Relaxed surfaces of Ba3ZnRu2O9 (P63/mmc)

Miller indices refer to the conventional cell with roughly a = 5.9 Å, c = 14.4 Å. A slab's termination, or an adsorbate's site, needn't be the most stable one. Unless it was free, the lattice is the bulk crystal's, which may come from another functional.

A (0001) slab (12 Ba, 36 O, 8 Ru and 4 Zn atoms), relaxed in r2SCAN:
60
Lattice="5.779 0 0 0 10.0096 0 0 0 29.9873" pbc="T T F"
Zn 0 0.049 8.499
O 1.515 1.001 8.888
O 4.264 1.001 8.888
O 0 8.324 9.065
O 2.89 3.358 9.16
Ba 0 3.497 9.206
O 1.386 5.908 9.181
O 4.393 5.908 9.181
Ba 2.89 8.227 9.384
Ru 2.89 1.749 9.995
Ru 0 6.672 10.093
O 2.89 0.16 11.39
O 1.582 2.408 11.388
O 4.197 2.408 11.388
Ba 2.89 5.012 11.398
O 0 5.177 11.45
O 1.326 7.481 11.505
O 4.453 7.481 11.505
Ba 0 10.008 11.645
Ru 2.89 1.652 12.752
Ru 0 6.691 12.806
Ba 0 3.361 13.746
Ba 2.89 8.319 13.738
O 1.486 0.866 13.782
O 4.293 0.866 13.782
O 2.89 3.272 13.767
O 1.392 5.85 13.802
O 4.387 5.85 13.802
O 0 8.292 13.845
Zn 2.89 4.998 14.937
Zn 0 0.007 15.048
O 2.89 6.723 16.14
Ba 2.89 1.645 16.239
O 0 1.734 16.217
O 1.404 4.14 16.202
O 4.375 4.14 16.202
Ba 0 6.696 16.247
O 1.498 9.166 16.182
O 4.281 9.166 16.182
Ru 0 3.353 17.232
Ru 2.89 8.324 17.179
Ba 2.89 5.007 18.34
O 1.564 7.533 18.479
O 4.215 7.533 18.479
O 2.89 9.838 18.535
O 1.307 2.597 18.595
O 4.472 2.597 18.595
O 0 4.846 18.595
Ba 0 10.002 18.587
Ru 2.89 8.342 19.891
Ru 0 3.255 19.989
Ba 0 6.787 20.601
Ba 2.89 1.508 20.778
O 0 1.646 20.822
O 1.503 9.105 20.804
O 4.276 9.105 20.804
O 2.89 6.689 20.918
O 1.375 4.002 21.097
O 4.404 4.002 21.097
Zn 2.89 4.954 21.486

A (0001) slab with H added as an adsorbate (12 Ba, 1 H, 36 O, 8 Ru and 4 Zn atoms, net moment 1 μB), relaxed in r2SCAN with the first 49 atoms held:
61
Lattice="5.779 0 0 0 10.0096 0 0 0 29.9873" pbc="T T F"
Zn 0 0.049 7.249
O 1.515 1.001 7.638
O 4.264 1.001 7.638
O 0 8.324 7.815
O 2.89 3.358 7.91
O 1.386 5.908 7.931
O 4.393 5.908 7.931
Ba 0 3.497 7.956
Ba 2.89 8.227 8.134
Ru 2.89 1.749 8.745
Ru 0 6.672 8.843
O 2.89 0.16 10.14
O 1.582 2.408 10.138
O 4.197 2.408 10.138
Ba 2.89 5.012 10.148
O 0 5.177 10.2
O 1.326 7.481 10.255
O 4.453 7.481 10.255
Ba 0 10.008 10.395
Ru 2.89 1.652 11.502
Ru 0 6.691 11.556
O 1.486 0.866 12.532
O 4.293 0.866 12.532
O 2.89 3.272 12.517
Ba 0 3.361 12.496
Ba 2.89 8.319 12.488
O 1.392 5.85 12.552
O 4.387 5.85 12.552
O 0 8.292 12.595
Zn 2.89 4.998 13.687
Zn 0 0.007 13.798
O 2.89 6.723 14.89
O 1.498 9.166 14.932
O 4.281 9.166 14.932
Ba 2.89 1.645 14.989
O 0 1.734 14.967
O 1.404 4.14 14.952
O 4.375 4.14 14.952
Ba 0 6.696 14.997
Ru 2.89 8.324 15.929
Ru 0 3.353 15.982
Ba 2.89 5.007 17.09
O 1.564 7.533 17.229
O 4.215 7.533 17.229
O 1.307 2.597 17.345
O 4.472 2.597 17.345
O 0 4.846 17.345
O 2.89 9.838 17.285
Ba 0 10.002 17.337
Ru 2.945 8.299 18.611
Ru 0.048 3.215 18.745
Ba 0.021 6.705 19.377
Ba 3.015 1.507 19.476
O 0.136 1.55 19.538
O 4.297 9.077 19.548
O 2.962 6.584 19.622
O 1.433 3.979 19.793
O 4.452 3.839 19.942
O 1.455 8.905 19.9
H 0.903 9.703 19.893
Zn 2.976 4.892 20.254

A (0001) slab with H added as an adsorbate (12 Ba, 1 H, 36 O, 8 Ru and 4 Zn atoms, net moment 1 μB), relaxed in r2SCAN with the first 49 atoms held:
61
Lattice="5.779 0 0 0 10.0096 0 0 0 29.9873" pbc="T T F"
Zn 0 0.049 7.249
O 1.515 1.001 7.638
O 4.264 1.001 7.638
O 0 8.324 7.815
O 2.89 3.358 7.91
O 1.386 5.908 7.931
O 4.393 5.908 7.931
Ba 0 3.497 7.956
Ba 2.89 8.227 8.134
Ru 2.89 1.749 8.745
Ru 0 6.672 8.843
O 2.89 0.16 10.14
O 1.582 2.408 10.138
O 4.197 2.408 10.138
Ba 2.89 5.012 10.148
O 0 5.177 10.2
O 1.326 7.481 10.255
O 4.453 7.481 10.255
Ba 0 10.008 10.395
Ru 2.89 1.652 11.502
Ru 0 6.691 11.556
O 1.486 0.866 12.532
O 4.293 0.866 12.532
O 2.89 3.272 12.517
Ba 0 3.361 12.496
Ba 2.89 8.319 12.488
O 1.392 5.85 12.552
O 4.387 5.85 12.552
O 0 8.292 12.595
Zn 2.89 4.998 13.687
Zn 0 0.007 13.798
O 2.89 6.723 14.89
O 1.498 9.166 14.932
O 4.281 9.166 14.932
Ba 2.89 1.645 14.989
O 0 1.734 14.967
O 1.404 4.14 14.952
O 4.375 4.14 14.952
Ba 0 6.696 14.997
Ru 2.89 8.324 15.929
Ru 0 3.353 15.982
Ba 2.89 5.007 17.09
O 1.564 7.533 17.229
O 4.215 7.533 17.229
O 1.307 2.597 17.345
O 4.472 2.597 17.345
O 0 4.846 17.345
O 2.89 9.838 17.285
Ba 0 10.002 17.337
Ru 2.87 8.32 18.642
Ru 0.012 3.328 18.72
Ba 2.941 1.507 19.423
Ba 5.748 6.784 19.363
O 1.499 9.124 19.546
O 2.8 6.643 19.634
O 4.271 9.049 19.568
O 5.684 1.626 19.763
O 4.528 4.204 19.821
O 1.491 3.682 20.044
Zn 2.831 4.895 20.216
H 0.261 1.826 20.638
